Relaxed crystal structures

Ni5InAl2 (Cmmm), relaxed in r2SCAN:
{"group": "Cmmm", "cell": {"a": 6.915, "b": 7.596, "c": 3.731}, "sites": [["Ni", "2a", 0, 0, 0], ["Ni", "4e", 0.25, 0.25, 0], ["Ni", "4h", 0.253, 0, 0.5], ["In", "2b", 0.5, 0, 0], ["Al", "4j", 0, 0.2169, 0.5]]}

Pd5InAl2 (Cmmm), relaxed in r2SCAN:
{"group": "Cmmm", "cell": {"a": 7.449, "b": 8.137, "c": 4.016}, "sites": [["Pd", "2a", 0, 0, 0], ["Pd", "4e", 0.25, 0.25, 0], ["Pd", "4h", 0.2664, 0, 0.5], ["In", "2b", 0.5, 0, 0], ["Al", "4j", 0, 0.2102, 0.5]]}

Ni5InAl2 (I4/mmm), relaxed in r2SCAN:
{"group": "I4/mmm", "cell": {"a": 3.855, "c": 13.11}, "sites": [["Ni", "2a", 0, 0, 0], ["Ni", "8g", 0, 0.5, 0.1359], ["In", "2b", 0, 0, 0.5], ["Al", "4e", 0, 0, 0.2468]]}

Pd5GaAl2 (I4/mmm), relaxed in r2SCAN:
{"group": "I4/mmm", "cell": {"a": 4.018, "c": 14.308}, "sites": [["Pd", "2a", 0, 0, 0], ["Pd", "8g", 0, 0.5, 0.1363], ["Ga", "2b", 0, 0, 0.5], ["Al", "4e", 0, 0, 0.2473]]}

Pd5Al3 (I4/mmm), relaxed in r2SCAN:
{"group": "I4/mmm", "cell": {"a": 4.024, "c": 14.172}, "sites": [["Pd", "2a", 0, 0, 0], ["Pd", "8g", 0, 0.5, 0.1356], ["Al", "2b", 0, 0, 0.5], ["Al", "4e", 0, 0, 0.247]]}

Ni5GaAl2 (I4/mmm), relaxed in r2SCAN:
{"group": "I4/mmm", "cell": {"a": 4.037, "c": 11.19}, "sites": [["Ni", "2a", 0, 0, 0], ["Ni", "8g", 0, 0.5, 0.1249], ["Ga", "2b", 0, 0, 0.5], ["Al", "4e", 0, 0, 0.2442]]}

Pd5GaAl2 (Cmmm), relaxed in r2SCAN:
{"group": "Cmmm", "cell": {"a": 7.225, "b": 8.082, "c": 3.942}, "sites": [["Pd", "2a", 0, 0, 0], ["Pd", "4e", 0.25, 0.25, 0], ["Pd", "4h", 0.2874, 0, 0.5], ["Ga", "2b", 0.5, 0, 0], ["Al", "4j", 0, 0.2137, 0.5]]}
